Relaxed structures from a DFT study of S on N's site in GaAl7N8 (Cm)

They can include metastable forms and reference structures, such as a clean host or a free molecule. Learned potentials proposed many of the starting structures, and made any amorphous part.

A periodic cell (Al28Ga4N31S, charge +1), relaxed in r2SCAN:
64
Lattice="-5.0094 -6.2314 -5.3961 5.0094 -6.2314 5.3961 -5.0098 -6.2314 5.3975" pbc="T T T"
Al -5.028 -7.811 -2.716
Al -2.619 -6.231 -2.097
N -4.382 -9.339 -1.843
Al -2.494 -9.344 -1.801
N -4.469 -6.231 -1.829
Al -2.493 -3.118 -1.801
Ga -5.028 -9.367 -0.018
N -1.905 -9.39 0.004
N -6.964 -9.335 -0.005
Al 0.004 -9.346 0.007
Al -5.001 -6.231 0.004
S -1.905 -6.231 -0.009
N -1.906 -3.072 0.004
Al 0.004 -3.116 0.007
Al -7.515 -10.89 0.86
N -4.395 -10.943 0.912
Al -2.507 -10.94 0.896
N 0.617 -10.873 0.914
N 0.667 -7.856 0.945
N -4.441 -7.777 0.941
N 0.667 -4.607 0.945
N 0.616 -1.589 0.914
Al -2.603 -8.033 1.051
Al -2.604 -4.429 1.051
N -6.908 -14.039 2.649
N -6.908 -10.886 2.649
Al -5.004 -14.017 2.687
N -1.903 -14.034 2.686
Al -5.005 -10.909 2.687
N -1.903 -10.891 2.686
Al -0.019 -10.882 2.68
Al -5.03 -7.789 2.734
Al 0.007 -7.796 2.706
Al 0.007 -4.667 2.706
N -1.9 -7.825 2.75
N -1.9 -4.637 2.75
N -4.332 -12.463 3.51
N -4.429 -15.566 3.602
Al -2.527 -15.545 3.624
Al -2.44 -12.462 3.564
N -4.429 -9.359 3.603
Al -2.527 -9.379 3.623
N 0.628 -9.355 3.554
N -4.381 -6.231 3.553
Al -2.493 -6.231 3.595
N 0.577 -6.231 3.591
Al 2.482 -6.231 3.596
Ga -4.663 -12.463 5.393
N -1.915 -12.462 5.401
N -1.955 -9.358 5.392
Ga -0.019 -9.326 5.378
N -1.91 -6.231 5.393
Al -0.006 -6.231 5.391
N 3.055 -6.231 5.383
Al -2.453 -14.036 6.333
Al -2.453 -10.888 6.334
N 0.568 -10.917 6.337
Al -2.506 -7.803 6.256
N 0.614 -7.751 6.308
Al 2.502 -7.754 6.292
N -1.901 -14.015 8.125
N -1.901 -10.91 8.125
Al -0.02 -10.905 8.13
Ga -0.004 -12.462 10.788

A periodic cell (Al28Ga4N31S, charge -1), relaxed in r2SCAN:
64
Lattice="-5.0094 -6.2314 -5.3961 5.0094 -6.2314 5.3961 -5.0098 -6.2314 5.3975" pbc="T T T"
Al -5.016 -7.803 -2.699
Al -2.568 -6.254 -2.05
N -4.37 -9.34 -1.833
Al -2.468 -9.34 -1.834
N -4.41 -6.25 -1.823
Al -2.472 -3.109 -1.778
N -1.797 -9.372 -0.128
N -1.982 -12.38 0.039
Ga -0.039 -12.429 0.01
Ga -4.992 -9.367 0.024
N -6.946 -9.335 0.006
N -1.929 -3.058 0.042
Al -0.024 -3.112 0.044
S -1.943 -6.325 0.06
N -4.492 -11.011 0.897
Al -7.491 -10.895 0.873
N 0.648 -10.864 0.913
N 0.703 -7.846 0.935
N -4.513 -7.722 0.926
N 0.594 -1.574 0.922
Al -2.576 -10.74 1.03
N 0.644 -4.62 0.951
Al -2.604 -4.459 1.032
Al -2.685 -8.287 1.188
N -6.901 -14.039 2.595
Al -5.001 -14.022 2.667
N -1.894 -14.047 2.693
N -6.915 -10.894 2.676
Al -5.005 -10.895 2.687
Al 0.03 -10.907 2.69
Al -5.022 -7.801 2.733
Al 0.04 -7.775 2.701
Al 0.013 -4.668 2.718
N -1.895 -4.622 2.742
N -1.794 -11.024 2.762
N -1.804 -7.715 2.79
Al -2.592 -9.393 3.379
N -4.344 -12.47 3.523
N 0.654 -9.351 3.546
N -4.383 -15.568 3.566
Al -2.5 -15.55 3.628
Al -2.442 -12.496 3.592
N -4.391 -6.222 3.561
Al -2.488 -6.215 3.593
N 0.619 -6.213 3.592
Al 2.506 -6.193 3.629
N -4.533 -9.367 3.67
N -2 -9.358 5.294
Ga -0.065 -9.328 5.336
Al -4.967 -15.571 5.376
Ga -4.723 -12.472 5.401
N -1.918 -12.462 5.407
Al 0.002 -12.441 5.384
Al -0.028 -6.262 5.365
N -1.929 -6.231 5.388
Al -2.529 -7.815 6.204
Al -2.425 -14.024 6.345
Al -2.475 -10.875 6.278
N 0.561 -10.894 6.317
N 0.601 -7.771 6.288
Al 2.492 -7.712 6.298
N -1.897 -10.904 8.07
Al -0.019 -10.902 8.108
N -1.902 -13.998 8.151

A periodic cell (Al28Ga4N31S, atomic moments summing to 0.4 μB), relaxed in r2SCAN:
64
Lattice="-5.0094 -6.2314 -5.3961 5.0094 -6.2314 5.3961 -5.0098 -6.2314 5.3975" pbc="T T T"
Al -5.019 -7.81 -2.71
Al -2.59 -6.248 -2.06
N -4.376 -9.342 -1.838
Al -2.48 -9.347 -1.823
N -4.438 -6.243 -1.828
Al -2.484 -3.116 -1.791
N -1.843 -9.394 -0.073
N -1.969 -12.421 0.017
Ga -0.022 -12.447 0.002
Ga -5.021 -9.369 -0.005
N -6.959 -9.339 -0.003
S -1.94 -6.315 0.043
Al -5.004 -6.225 -0.004
N -1.915 -3.07 0.021
Al -0.007 -3.117 0.019
N -4.441 -10.97 0.906
Al -7.507 -10.895 0.869
N 0.631 -10.873 0.914
N -4.488 -7.758 0.931
N 0.683 -7.849 0.937
N 0.65 -4.622 0.941
N 0.604 -1.583 0.914
Al -2.537 -10.844 0.956
Al -2.602 -4.457 1.032
Al -2.66 -8.21 1.145
N -6.904 -14.041 2.62
Al -5.002 -14.021 2.676
N -1.897 -14.042 2.689
N -1.847 -10.961 2.724
N -6.912 -10.896 2.665
Al -5.006 -10.907 2.69
Al 0.008 -10.896 2.686
Al -5.032 -7.795 2.731
Al 0.028 -7.785 2.705
Al 0.01 -4.669 2.708
N -1.898 -4.631 2.74
N -1.841 -7.761 2.779
N -4.341 -12.469 3.524
Al -2.554 -9.379 3.5
N -4.406 -15.569 3.581
Al -2.515 -15.552 3.62
Al -2.442 -12.481 3.578
N -4.477 -9.364 3.631
N 0.642 -9.354 3.552
N -4.388 -6.229 3.559
Al -2.49 -6.221 3.597
N 0.6 -6.22 3.592
Al 2.495 -6.211 3.613
N -1.978 -9.359 5.334
Al -4.982 -15.578 5.387
Ga -4.715 -12.473 5.397
N -1.916 -12.465 5.402
Ga -0.043 -9.328 5.356
N -1.916 -6.23 5.393
Al -0.013 -6.244 5.38
Al -2.517 -7.811 6.228
Al -2.443 -14.032 6.336
Al -2.469 -10.883 6.298
N 0.563 -10.905 6.323
N 0.607 -7.763 6.296
Al 2.497 -7.737 6.294
N -1.906 -14.007 8.137
N -1.899 -10.91 8.088
Al -0.019 -10.906 8.114

A periodic cell (Al28Ga4N31S, charge +1), relaxed in r2SCAN:
64
Lattice="-5.0094 -6.2314 -5.3961 5.0094 -6.2314 5.3961 -5.0098 -6.2314 5.3975" pbc="T T T"
Al -5.011 -7.783 -2.697
N -4.383 -9.344 -1.868
Al -2.507 -9.341 -1.836
N -4.417 -6.248 -1.751
Al -2.505 -6.223 -1.796
Al -2.478 -3.118 -1.792
N -6.908 -9.318 -0.021
Ga -4.96 -9.313 -0.04
N -1.948 -9.32 -0.017
Al -5.006 -6.245 0.045
N -1.956 -6.223 0.005
Ga -0.01 -6.191 0.001
N -1.899 -3.117 0.01
Al 0.004 -3.146 0.011
Al -7.126 -10.91 0.901
N -4.424 -10.932 0.915
Al -2.506 -10.896 0.902
S 0.645 -10.903 0.905
N -4.388 -7.764 0.928
Al -2.515 -7.768 0.918
N 0.613 -7.781 0.912
Al -2.509 -4.667 0.911
N 0.621 -4.642 0.927
N 0.615 -1.623 0.918
N -6.912 -14.002 2.695
Al -5.014 -13.986 2.669
N -1.893 -14.015 2.699
N -6.844 -10.906 2.737
Al -4.952 -10.904 2.737
N -1.947 -10.897 2.728
Al -5.014 -7.812 2.676
N -1.892 -7.797 2.699
Al 0.001 -7.793 2.696
N -1.906 -4.666 2.705
Al -0.006 -4.67 2.693
Al -0.101 -10.902 2.971
N -4.379 -6.255 3.515
Al -2.504 -15.571 3.588
N -4.418 -15.543 3.552
N -4.381 -12.471 3.571
Al -2.503 -12.482 3.614
N -4.415 -9.335 3.611
Al -2.528 -9.321 3.61
N 0.628 -9.329 3.601
Al -2.475 -6.233 3.591
N 0.596 -6.229 3.566
Al 2.48 -6.23 3.558
Al -5.108 -15.35 5.259
Ga -5.116 -6.458 5.253
N -1.898 -12.46 5.407
N -1.954 -9.345 5.402
Ga -0.008 -9.331 5.437
N -1.836 -6.263 5.375
Al 0.063 -6.257 5.362
N 3.003 -6.246 5.377
Al -2.499 -14.018 6.296
Al -2.499 -10.906 6.303
N 0.61 -10.933 6.324
Al -2.497 -7.78 6.295
N 0.624 -7.753 6.318
Al 2.497 -7.809 6.313
N -1.902 -14.024 8.092
N -1.892 -10.905 8.098
Al 0.002 -10.902 8.098

A periodic cell (Al28Ga4N31S, charge -1), relaxed in r2SCAN:
64
Lattice="-5.0094 -6.2314 -5.3961 5.0094 -6.2314 5.3961 -5.0098 -6.2314 5.3975" pbc="T T T"
Al -4.963 -7.796 -2.707
N -4.373 -9.36 -1.832
Al -2.495 -9.347 -1.827
Al -2.513 -6.233 -1.787
Al -2.488 -3.115 -1.803
N -4.423 -6.249 -1.742
N -2.657 -12.341 0.007
N -6.949 -9.316 -0.049
Ga -5.009 -9.262 -0.033
N -1.961 -9.306 -0.002
N -1.956 -6.227 0.011
Ga -0.009 -6.198 -0.004
N -1.932 -3.149 0.001
Al -0.005 -3.058 0.017
S 0.622 -11.057 0.813
Al -7.041 -10.942 0.878
Al -2.643 -10.813 0.941
Al -2.534 -7.758 0.929
N 0.597 -7.813 0.875
N -4.411 -7.743 0.943
Al -2.518 -4.672 0.911
N 0.62 -4.631 0.885
N -4.588 -10.819 0.987
N 0.817 -1.72 1.035
N -6.867 -14.002 2.742
Al -4.993 -13.999 2.681
N -1.864 -14 2.668
N -6.886 -10.917 2.75
N -1.947 -10.884 2.718
Al -5.025 -7.763 2.742
N -1.877 -7.818 2.684
Al -0.001 -7.808 2.66
Al 0.009 -4.655 2.657
N -1.868 -4.632 2.679
Al -5.002 -10.877 2.784
Al -0.083 -10.918 2.892
N -4.215 -6.206 3.406
N 0.555 -6.235 3.449
N -4.407 -15.55 3.556
Al -2.499 -15.561 3.554
N -4.373 -12.459 3.56
Al -2.492 -12.473 3.587
N -4.399 -9.332 3.619
Al -2.521 -9.317 3.618
N 0.627 -9.345 3.557
Al -2.379 -6.221 3.592
Al 2.466 -6.233 3.572
Ga -5.175 -6.743 5.117
Al -5.103 -15.427 5.271
N -1.912 -12.464 5.391
Al -0.01 -12.469 5.443
N -1.912 -9.369 5.383
Ga 0.014 -9.349 5.409
N -1.705 -6.282 5.362
Al 0.31 -6.233 5.361
Al 2.525 -7.757 6.245
Al -2.525 -14.028 6.273
Al -2.501 -10.897 6.295
N 0.609 -10.939 6.301
Al -2.378 -7.784 6.304
N 0.61 -7.829 6.348
N -1.936 -14.03 8.05
N -1.872 -10.91 8.092
Al 0.041 -10.913 8.089

A periodic cell (Al28Ga4N31S, atomic moments summing to 0.6 μB), relaxed in r2SCAN:
64
Lattice="-5.0094 -6.2314 -5.3961 5.0094 -6.2314 5.3961 -5.0098 -6.2314 5.3975" pbc="T T T"
Al -4.995 -7.784 -2.673
N -4.381 -9.346 -1.831
Al -2.505 -9.334 -1.821
Al -2.506 -6.222 -1.784
Al -2.478 -3.11 -1.793
N -4.414 -6.245 -1.726
N -2.096 -12.441 -0.006
N -6.926 -9.323 -0.019
Ga -4.974 -9.306 -0.008
N -1.95 -9.308 -0.004
N -1.959 -6.225 0.016
Ga -0.011 -6.179 0.002
N -1.93 -3.133 0.016
Al -5.011 -6.244 0.066
S 0.598 -11.004 0.843
Al -7.178 -10.92 0.897
N -4.433 -10.922 0.924
Al -2.513 -10.881 0.914
Al -2.53 -7.765 0.934
N 0.604 -7.785 0.899
Al -2.515 -4.669 0.919
N 0.612 -4.613 0.904
N -4.41 -7.761 0.967
N 0.693 -1.649 1.012
N -6.889 -13.997 2.72
Al -5.004 -13.986 2.676
N -1.887 -14.01 2.698
N -6.858 -10.908 2.733
Al -4.959 -10.909 2.73
N -1.926 -10.898 2.729
N -1.877 -7.797 2.701
Al 0.009 -7.791 2.686
N -1.88 -4.646 2.699
Al 0.006 -4.649 2.679
Al -5.028 -7.792 2.765
Al -0.076 -10.913 2.933
N -4.301 -6.186 3.451
N 0.588 -6.22 3.548
Al -2.5 -15.567 3.585
N -4.411 -15.533 3.556
N -4.376 -12.469 3.569
Al -2.496 -12.472 3.611
N -4.377 -9.376 3.587
Al -2.51 -9.328 3.609
N 0.631 -9.333 3.58
Al -2.444 -6.217 3.588
Al 2.474 -6.227 3.561
Ga -5.194 -6.686 5.125
Al -5.101 -15.382 5.273
N -1.905 -12.456 5.407
Al -5.018 -9.298 5.377
N -1.937 -9.341 5.401
Ga 0 -9.334 5.419
N -1.81 -6.261 5.377
Al 0.09 -6.246 5.363
Al -2.511 -14.017 6.287
Al -2.508 -10.892 6.298
N 0.604 -10.922 6.317
Al -2.467 -7.777 6.313
N 0.617 -7.759 6.32
Al 2.494 -7.8 6.303
N -1.936 -14.022 8.069
N -1.895 -10.895 8.097
Al 0.009 -10.885 8.092

A periodic cell (Al28Ga4N31S, charge +1), relaxed in r2SCAN:
64
Lattice="-5.0094 -6.2314 -5.3961 5.0094 -6.2314 5.3961 -5.0098 -6.2314 5.3975" pbc="T T T"
Al -5.006 -7.785 -2.691
N -4.381 -9.346 -1.852
Al -7.531 -9.384 -1.817
Al -2.49 -9.329 -1.848
N -4.355 -6.263 -1.777
Al -2.457 -6.259 -1.772
Al -2.431 -3.086 -1.767
N -1.904 -9.323 -0.051
N -6.973 -9.334 -0.02
Ga -5.033 -9.316 -0.025
Al -4.999 -6.235 0.005
N -1.962 -6.23 0.026
Ga -0.025 -6.231 0.036
N -1.905 -3.115 0.032
Al -0.02 -3.111 0.038
Al -2.615 -10.897 0.62
Al -7.453 -10.907 0.867
N -4.454 -10.936 0.895
N 0.68 -10.87 0.875
N -4.39 -7.759 0.924
Al -2.505 -7.797 0.907
N 0.604 -7.835 0.926
Al -2.515 -4.668 0.911
N 0.62 -4.638 0.921
N 0.606 -1.575 0.926
N -1.9 -14.065 2.704
N -6.899 -14.008 2.695
Al -5.021 -14.039 2.686
N -6.935 -10.907 2.706
Al -5.011 -10.904 2.703
S -1.851 -10.896 2.697
Al 0.395 -10.904 2.7
Al -5.024 -7.764 2.687
N -1.9 -7.751 2.706
Al 0.003 -7.792 2.706
N -1.892 -4.668 2.692
Al 0.003 -4.671 2.697
N -4.385 -6.225 3.549
Al 2.49 -6.245 3.546
N -4.419 -15.582 3.587
N -4.439 -12.481 3.573
N -4.478 -9.323 3.617
N 0.692 -9.306 3.58
Al -2.494 -6.193 3.584
N 0.592 -6.228 3.586
Al -2.599 -12.699 3.737
Al -2.631 -9.105 3.734
N 3.047 -6.254 5.341
Al -5.001 -15.583 5.386
N -1.906 -12.493 5.443
N -1.964 -9.315 5.442
Ga -0.003 -9.342 5.394
Al -0.015 -6.253 5.377
N -1.905 -6.241 5.38
Al -2.514 -14.046 6.332
Al -2.504 -10.908 6.3
N 0.601 -10.936 6.313
Al -2.513 -7.753 6.331
Al 2.5 -7.787 6.303
N 0.615 -7.749 6.318
N -1.891 -14.02 8.091
N -1.905 -10.908 8.09
Al -0.009 -10.906 8.091
Ga -0.005 -12.454 10.783

A periodic cell (Al28Ga4N31S, charge -1), relaxed in r2SCAN:
64
Lattice="-5.0094 -6.2314 -5.3961 5.0094 -6.2314 5.3961 -5.0098 -6.2314 5.3975" pbc="T T T"
Al -5.033 -7.756 -2.726
N -4.479 -9.288 -1.896
Al -7.507 -9.377 -1.8
Al -2.474 -6.295 -1.78
N -4.373 -6.249 -1.799
Al -2.448 -3.048 -1.774
Al -2.561 -9.547 -1.749
N -6.965 -9.325 0.003
Ga -5.016 -9.344 -0.043
N -1.806 -9.215 0.014
Al -4.997 -6.236 -0.014
N -1.956 -6.218 0.018
Ga -0.027 -6.244 0.038
N -1.9 -3.127 0.025
Al -0.016 -3.102 0.038
Al -2.697 -10.893 0.308
Al -7.434 -10.907 0.889
N -4.525 -10.943 0.945
N 0.704 -10.87 0.873
N -4.406 -7.759 0.921
Al -2.505 -7.779 0.91
N 0.645 -7.815 0.925
Al -2.495 -4.669 0.9
N 0.62 -4.643 0.912
N 0.635 -1.584 0.919
S -1.912 -10.899 2.567
N -6.931 -14.08 2.727
Al -5.056 -14.065 2.699
N -1.925 -14.063 2.704
N -6.956 -10.906 2.736
Al -5.038 -10.908 2.723
Al 0.34 -10.9 2.679
Al -0.016 -7.813 2.679
Al -5.054 -7.737 2.697
N -1.921 -7.75 2.702
N -1.896 -4.668 2.69
Al 0.012 -4.669 2.715
N -4.357 -6.216 3.543
N -4.388 -15.591 3.581
N -4.456 -12.494 3.579
N -4.489 -9.314 3.616
N 0.672 -9.319 3.564
N 0.498 -6.279 3.556
Al -2.472 -6.199 3.598
Al 2.429 -6.024 3.644
Al -2.607 -12.665 3.683
Al -2.632 -9.139 3.675
Al -4.97 -15.564 5.391
N -1.9 -12.491 5.381
N -1.961 -9.314 5.378
Ga -0.004 -9.346 5.377
N 3.134 -6.356 5.404
N -1.909 -6.253 5.403
Ga -4.993 -6.231 5.385
Al -0.013 -6.245 5.372
Al -2.492 -10.906 6.237
Al -2.488 -14.012 6.349
N 0.642 -10.935 6.268
Al -2.499 -7.79 6.349
N 0.599 -7.764 6.319
Al 2.498 -7.809 6.31
N -1.795 -10.904 7.913
Al 0.036 -10.904 8.048
N -1.918 -13.948 8.124

A periodic cell (Al28Ga4N31S, atomic moments summing to 0.4 μB), relaxed in r2SCAN:
64
Lattice="-5.0094 -6.2314 -5.3961 5.0094 -6.2314 5.3961 -5.0098 -6.2314 5.3975" pbc="T T T"
Al -4.982 -7.785 -2.709
N -4.366 -9.343 -1.851
Al -2.481 -9.335 -1.838
N -4.335 -6.262 -1.784
Al -2.445 -6.255 -1.768
Al -2.446 -3.08 -1.803
N -6.915 -9.406 0.018
Ga -5.011 -9.33 -0.024
N -1.906 -9.335 -0.033
Al -4.976 -6.223 0.004
N -1.958 -6.222 0.037
Ga -0.022 -6.242 0.026
N -1.901 -3.114 -0.005
Al -0.016 -3.11 0.02
Al -2.59 -10.915 0.654
Al -7.463 -10.93 0.882
N -4.428 -10.943 0.894
N 0.665 -10.881 0.881
N -4.378 -7.764 0.915
Al -2.497 -7.793 0.914
Al -2.501 -4.649 0.925
N 0.609 -4.639 0.918
N 0.625 -1.576 0.904
N 0.556 -7.839 0.956
N -1.838 -14.066 2.623
N -6.9 -14.014 2.696
Al -5.017 -14.039 2.701
S -1.892 -10.978 2.748
N -6.939 -10.909 2.705
Al -5.016 -10.896 2.691
Al 0.349 -10.911 2.704
Al -5.045 -7.764 2.665
N -1.913 -7.75 2.72
Al -0.011 -7.793 2.721
Al -0.013 -4.656 2.702
N -1.91 -4.626 2.72
Al 2.482 -6.252 3.515
N -4.391 -6.234 3.539
N -4.464 -15.614 3.579
Al -2.548 -15.514 3.639
N -4.484 -12.457 3.561
N -4.476 -9.313 3.6
N 0.673 -9.317 3.583
Al -2.498 -6.176 3.587
N 0.581 -6.224 3.586
Al -2.622 -9.134 3.718
Al -2.657 -12.881 3.837
N 3.051 -6.254 5.31
Al -5.001 -15.58 5.386
N -1.958 -9.308 5.434
Ga 0.001 -9.346 5.4
Al -0.006 -6.25 5.383
N -1.899 -6.25 5.384
N -1.844 -12.428 5.475
Al -2.547 -14.045 6.206
Al -2.505 -10.896 6.299
N 0.624 -10.923 6.314
Al -2.503 -7.758 6.327
N 0.619 -7.754 6.319
Al 2.513 -7.788 6.28
N -1.917 -14.022 8.033
N -1.913 -10.906 8.087
Al -0.017 -10.919 8.079
Ga -0.003 -12.461 10.769

A periodic cell (Al56Ga8N63S, charge +1), relaxed in r2SCAN:
128
Lattice="-10.0192 -6.2314 0.0014 10.0192 -6.2314 -0.0014 -0.0004 -6.2314 10.7936" pbc="T T T"
N 3.089 -6.235 -0.001
N -1.905 -3.118 0.004
Al 0.002 -3.116 0.001
Al -2.609 -10.9 0.627
N 0.686 -10.873 0.879
Al 2.572 -10.909 0.856
Al -7.52 -7.785 0.903
N -4.389 -7.764 0.924
Al -2.498 -7.786 0.903
N 0.605 -7.826 0.924
Al 2.5 -7.787 0.901
Al 7.518 -7.797 0.9
N 5.629 -7.748 0.923
N -4.405 -4.705 0.926
Al -2.504 -4.671 0.904
Al 2.501 -4.678 0.906
N 5.579 -4.705 0.893
N 0.61 -4.64 0.925
N 0.604 -1.582 0.924
Al -5.002 -10.907 2.703
S -1.842 -10.902 2.7
Al 0.403 -10.904 2.701
N 3.075 -10.91 2.7
Al 4.998 -10.909 2.698
Al -10.004 -7.801 2.708
N -6.905 -7.799 2.692
Al -5.026 -7.775 2.689
Al 0.017 -7.78 2.706
N 3.115 -7.774 2.691
Al 4.995 -7.799 2.688
N 8.124 -7.843 2.705
N -1.894 -7.744 2.709
N -1.896 -4.668 2.694
Al 0.005 -4.672 2.701
N 3.123 -4.678 2.698
N 0.659 -12.497 3.617
Al 2.552 -12.502 3.618
Al -7.497 -9.357 3.599
N 5.592 -9.354 3.596
Al 7.501 -9.387 3.596
N -4.454 -9.323 3.615
N 0.69 -9.308 3.584
Al 2.576 -9.31 3.621
N 5.599 -6.254 3.578
N -4.393 -6.227 3.564
Al -2.491 -6.189 3.601
N 0.596 -6.225 3.6
Al 2.497 -6.224 3.593
N 0.629 -3.121 3.562
Al -2.587 -12.705 3.741
Al -2.613 -9.107 3.734
N -1.896 -12.488 5.442
Al 0.02 -12.468 5.405
N 3.071 -12.467 5.412
Ga 5.017 -12.461 5.412
N -6.926 -9.349 5.406
Al -5.035 -9.346 5.423
N -1.951 -9.319 5.439
Ga 0.009 -9.341 5.403
N 3.125 -9.343 5.415
Al 5.024 -9.347 5.41
N 8.058 -9.35 5.396
N -1.905 -6.229 5.401
Al 0.009 -6.228 5.399
N 3.038 -6.231 5.4
Ga 4.974 -6.233 5.424
Ga 0.001 -3.116 5.396
Al -2.5 -14.037 6.338
N 0.614 -13.99 6.324
Al 2.504 -14.027 6.311
Al -7.524 -10.902 6.31
N -4.399 -10.873 6.318
Al -2.508 -10.906 6.311
N 0.617 -10.935 6.314
Al 2.515 -10.902 6.306
N 5.631 -10.871 6.326
Al 7.52 -10.908 6.309
N -4.391 -7.824 6.326
Al -2.499 -7.765 6.341
N 0.612 -7.754 6.323
Al 2.502 -7.791 6.311
N 5.629 -7.821 6.326
N 0.605 -4.703 6.323
Al -5.014 -14.019 8.102
N -1.889 -14.011 8.103
Al 0.009 -14.018 8.101
N 3.111 -14.022 8.098
Al -10.013 -10.906 8.102
N -6.905 -10.902 8.099
Al -5.006 -10.903 8.102
N -1.897 -10.91 8.096
Al 0 -10.906 8.097
N 3.109 -10.902 8.1
Al 5.006 -10.902 8.099
N 8.121 -10.908 8.099
Al -5.014 -7.796 8.101
N -1.889 -7.792 8.105
Al 0.008 -7.787 8.101
N 3.11 -7.797 8.098
Al -2.489 -15.559 8.961
N 0.598 -15.578 8.99
Al 2.501 -15.577 8.983
Al -7.492 -12.466 8.988
N -4.412 -12.463 8.991
Al -2.509 -12.459 8.991
N 0.62 -12.461 8.957
Al 2.512 -12.462 8.991
N 5.598 -12.465 8.991
Al 7.502 -12.481 8.953
Al -2.482 -9.353 8.995
N -4.377 -9.347 8.955
N 0.586 -9.348 8.994
Al 2.486 -9.349 8.986
N 5.634 -9.345 8.957
N 0.632 -6.231 8.955
N 8.066 -12.484 10.745
N -1.898 -15.56 10.754
Al 0.018 -15.579 10.784
N 3.073 -15.565 10.78
N -6.891 -12.478 10.786
Al -4.99 -12.468 10.789
N -1.961 -12.461 10.792
Ga -0.006 -12.459 10.792
Al 4.979 -12.48 10.781
Ga -4.999 -9.339 10.785
N 3.032 -9.345 10.788
Ga 4.968 -9.326 10.778
Ga 0.007 -6.229 10.783

A periodic cell (Al28Ga4N31S, charge +1), relaxed in HSE06:
64
Lattice="-5.0094 -6.2314 -5.3961 5.0094 -6.2314 5.3961 -5.0098 -6.2314 5.3975" pbc="T T T"
Al -5.005 -7.786 -2.691
Al -7.528 -9.384 -1.815
N -4.384 -9.345 -1.846
Al -2.491 -9.331 -1.846
N -4.354 -6.261 -1.779
Al -2.458 -6.261 -1.772
Al -2.432 -3.085 -1.769
N -6.967 -9.335 -0.017
Ga -5.034 -9.317 -0.025
N -1.906 -9.328 -0.048
Al -4.998 -6.235 0.004
N -1.955 -6.23 0.025
Ga -0.026 -6.231 0.036
N -1.904 -3.113 0.029
Al -0.02 -3.11 0.036
Al -2.616 -10.898 0.622
Al -7.457 -10.908 0.866
N -4.454 -10.931 0.891
N 0.676 -10.874 0.877
N -4.394 -7.764 0.921
Al -2.506 -7.795 0.906
N 0.602 -7.83 0.924
Al -2.514 -4.667 0.909
N 0.615 -4.641 0.918
N 0.603 -1.571 0.923
N -1.903 -14.063 2.707
N -6.901 -14.011 2.696
Al -5.022 -14.039 2.687
N -6.938 -10.908 2.705
Al -5.011 -10.905 2.703
S -1.856 -10.898 2.699
Al 0.397 -10.903 2.701
Al -5.024 -7.763 2.687
N -1.902 -7.75 2.707
Al 0.005 -7.792 2.707
N -1.893 -4.668 2.692
Al 0.005 -4.67 2.697
Al 2.491 -6.245 3.545
N -4.417 -15.582 3.587
N -4.437 -12.484 3.579
N -4.47 -9.321 3.615
N 0.688 -9.31 3.584
N -4.386 -6.224 3.552
Al -2.493 -6.191 3.586
N 0.593 -6.229 3.588
Al -2.598 -12.698 3.738
Al -2.626 -9.105 3.733
N 3.05 -6.251 5.342
Al -5 -15.583 5.387
N -1.908 -12.493 5.441
N -1.96 -9.314 5.44
Ga 0 -9.341 5.396
Al -0.016 -6.252 5.377
N -1.906 -6.241 5.382
Al -2.514 -14.046 6.332
Al -2.507 -10.907 6.302
N 0.599 -10.932 6.308
Al -2.513 -7.754 6.332
N 0.612 -7.751 6.316
Al 2.5 -7.788 6.302
N -1.892 -14.019 8.091
N -1.904 -10.908 8.091
Al -0.007 -10.904 8.089
Ga -0.003 -12.454 10.781

A periodic cell (Al28Ga4N31S, net moment 1 μB), relaxed in HSE06:
64
Lattice="-5.0094 -6.2314 -5.3961 5.0094 -6.2314 5.3961 -5.0098 -6.2314 5.3975" pbc="T T T"
Al -4.983 -7.784 -2.711
N -4.368 -9.342 -1.849
Al -2.481 -9.336 -1.839
N -4.335 -6.261 -1.784
Al -2.445 -6.254 -1.768
Al -2.444 -3.081 -1.8
N -6.916 -9.403 0.016
Ga -5.011 -9.331 -0.023
N -1.909 -9.334 -0.035
Al -4.978 -6.222 0.004
N -1.958 -6.224 0.038
Ga -0.025 -6.241 0.029
N -1.902 -3.114 -0.002
Al -0.018 -3.11 0.022
Al -2.592 -10.914 0.647
Al -7.459 -10.928 0.88
N -4.428 -10.942 0.892
N 0.668 -10.88 0.878
N -4.381 -7.764 0.914
Al -2.499 -7.793 0.915
Al -2.5 -4.65 0.925
N 0.61 -4.64 0.917
N 0.624 -1.574 0.901
N 0.556 -7.837 0.954
N -1.841 -14.067 2.626
N -6.902 -14.014 2.696
Al -5.018 -14.038 2.699
S -1.893 -10.979 2.748
N -6.938 -10.909 2.705
Al -5.013 -10.897 2.692
Al 0.354 -10.911 2.702
Al -5.045 -7.764 2.666
Al -0.009 -7.793 2.721
N -1.913 -7.75 2.719
Al -0.011 -4.657 2.701
N -1.907 -4.634 2.716
Al 2.483 -6.253 3.517
N -4.393 -6.233 3.542
N -4.462 -15.611 3.579
Al -2.546 -15.523 3.634
N -4.485 -12.458 3.565
N -4.476 -9.313 3.603
N 0.674 -9.318 3.584
Al -2.498 -6.177 3.587
N 0.582 -6.224 3.587
Al -2.624 -9.127 3.722
Al -2.657 -12.875 3.833
N 3.053 -6.254 5.312
Al -5.003 -15.579 5.385
N -1.955 -9.309 5.435
Ga 0.002 -9.345 5.4
N -1.901 -6.25 5.384
Al -0.008 -6.25 5.382
N -1.847 -12.433 5.473
Al -2.545 -14.048 6.214
Al -2.502 -10.898 6.299
N 0.623 -10.922 6.313
Al -2.503 -7.759 6.326
N 0.618 -7.755 6.317
Al 2.514 -7.788 6.281
N -1.916 -14.023 8.041
N -1.914 -10.906 8.088
Al -0.016 -10.917 8.079
Ga -0.004 -12.46 10.77
